Relaxed structures: Fm-3m NbC(100) on Pm-3n W(100)

5 cells of NbC(100) on 2 of W(100), with [031] along [011]; the film is strained by +0.7% and +0.7% in the plane and +0.0% along its normal. The learned potential PET-MAD placed the film on the substrate, for up to three pairs of terminations. DFT then relaxed up to 6 Å on each side of the interface, with the rest of the substrate held and the rest of the film rigid, and the same atoms of each slab alone.

The strained slab of Fm-3m NbC(100) alone (30 C and 30 Nb atoms), relaxed in r2SCAN+rVV10:
60
Lattice="5.037 5.037 0 -5.037 5.037 0 0 0 25.6" pbc="T T F"
C 2.464 2.493 7.208
C -0.558 3.501 7.208
C -3.58 4.508 7.208
C 3.471 5.515 7.208
C 0.449 6.523 7.208
Nb 0.449 1.486 7.373
Nb 1.457 4.508 7.373
Nb -1.566 5.516 7.373
Nb 2.464 7.531 7.373
Nb -0.558 8.538 7.373
C 0.449 1.486 9.434
C 1.457 4.508 9.434
C -1.566 5.516 9.434
C 2.464 7.53 9.434
C -0.558 8.538 9.434
Nb 2.464 2.493 9.508
Nb -0.558 3.501 9.508
Nb -3.58 4.508 9.508
Nb 3.471 5.516 9.508
Nb 0.449 6.523 9.508
Nb 0.45 1.486 11.673
C 2.464 2.493 11.72
C -0.558 3.501 11.72
C -3.58 4.508 11.72
Nb 1.457 4.508 11.673
Nb -1.565 5.516 11.673
C 3.472 5.515 11.72
C 0.449 6.523 11.72
Nb 2.465 7.531 11.673
Nb -0.557 8.538 11.673
C 0.45 1.486 13.925
Nb 2.465 2.493 13.925
Nb -0.558 3.501 13.925
Nb -3.58 4.508 13.925
C 1.457 4.508 13.925
C -1.565 5.516 13.925
Nb 3.472 5.516 13.925
Nb 0.45 6.523 13.925
C 2.465 7.53 13.925
C -0.558 8.538 13.925
Nb 0.451 1.485 16.118
Nb 1.458 4.507 16.118
Nb -1.564 5.515 16.118
Nb 2.466 7.53 16.118
Nb -0.556 8.537 16.118
C 2.466 2.492 16.176
C -0.556 3.499 16.176
C -3.578 4.506 16.176
C 3.474 5.514 16.176
C 0.451 6.521 16.176
Nb 2.466 2.494 18.235
Nb -0.556 3.501 18.235
Nb -3.578 4.508 18.235
Nb 3.473 5.516 18.235
Nb 0.451 6.523 18.235
C 0.452 1.483 18.445
C 1.459 4.506 18.445
C -1.563 5.513 18.445
C 2.467 7.528 18.445
C -0.556 8.535 18.445

The interface (30 C, 30 Nb and 40 W atoms), relaxed in r2SCAN+rVV10:
100
Lattice="5.037 5.037 0 -5.037 5.037 0 0 0 38.4" pbc="T T F"
W -2.518 2.518 7.145
W -2.518 7.556 7.145
W -3.766 5.031 7.269
W -1.25 5.04 7.266
W 1.271 5.031 7.269
W 3.787 5.04 7.266
W 0 2.517 8.129
W 0 7.554 8.129
W -2.516 3.767 9.597
W 2.521 3.767 9.597
W -5.035 5.037 9.603
W 0.002 5.037 9.603
W -2.519 6.304 9.597
W 2.518 6.304 9.597
W 0.001 2.518 10.77
W 0.001 7.555 10.77
W -2.519 2.519 12.073
W 2.519 2.519 12.073
W -3.778 5.037 12.073
W -1.259 5.037 12.073
W 1.259 5.037 12.073
W 3.778 5.037 12.073
W 0.017 2.545 13.31
W -0.016 7.529 13.311
W 0 0 14.495
W -2.508 3.764 14.589
W 2.509 3.787 14.557
W -2.509 6.287 14.557
W 2.508 6.31 14.589
W 0 5.037 14.677
W -0.095 2.601 15.847
W 0.095 7.471 15.848
W -3.608 4.895 16.777
W 3.607 5.179 16.776
W 2.518 2.519 17.021
W -2.519 2.519 17.856
W 1.253 4.689 17.891
W -1.255 5.388 17.892
W 0.327 1.64 18.22
W -0.328 8.435 18.221
C -2.519 2.519 19.94
C 1.487 4.549 19.963
C -1.488 5.526 19.963
Nb 2.518 2.519 20.078
Nb -0.516 3.534 20.146
Nb -3.479 4.533 20.114
Nb 3.478 5.542 20.114
Nb 0.515 6.542 20.146
C 0.514 1.512 20.186
C -0.516 8.563 20.187
Nb 0.508 1.499 22.306
Nb -2.519 2.519 22.258
C 2.518 2.52 22.277
C -0.507 3.528 22.296
C -3.522 4.536 22.29
Nb 1.51 4.52 22.271
C 3.521 5.54 22.289
Nb -1.512 5.555 22.271
C 0.505 6.548 22.296
Nb -0.51 8.576 22.306
C 0.503 1.512 24.535
C -2.519 2.519 24.502
Nb 2.518 2.519 24.521
Nb -0.509 3.528 24.522
Nb -3.523 4.532 24.525
C 1.509 4.535 24.506
C -1.51 5.54 24.506
Nb 3.522 5.543 24.525
Nb 0.507 6.548 24.522
C -0.504 8.564 24.535
Nb 0.503 1.511 26.74
Nb -2.519 2.519 26.74
C 2.518 2.519 26.74
C -0.504 3.526 26.74
C -3.526 4.534 26.74
Nb 1.511 4.534 26.74
Nb -1.512 5.541 26.74
C 3.526 5.541 26.74
C 0.503 6.548 26.74
Nb -0.504 8.563 26.74
Nb -0.503 3.526 28.933
Nb -3.525 4.533 28.933
Nb 3.527 5.54 28.933
Nb 0.505 6.548 28.933
Nb -2.518 7.555 28.933
C 0.505 1.51 28.991
C -2.518 2.517 28.991
C 1.512 4.532 28.991
C -1.51 5.539 28.991
C -0.503 8.562 28.991
Nb 0.505 1.512 31.049
Nb -2.518 2.519 31.049
Nb 1.512 4.534 31.049
Nb -1.51 5.541 31.049
Nb -0.503 8.563 31.049
C -0.502 3.524 31.26
C -3.524 4.531 31.26
C 3.528 5.538 31.26
C 0.505 6.546 31.26
C -2.517 7.553 31.26
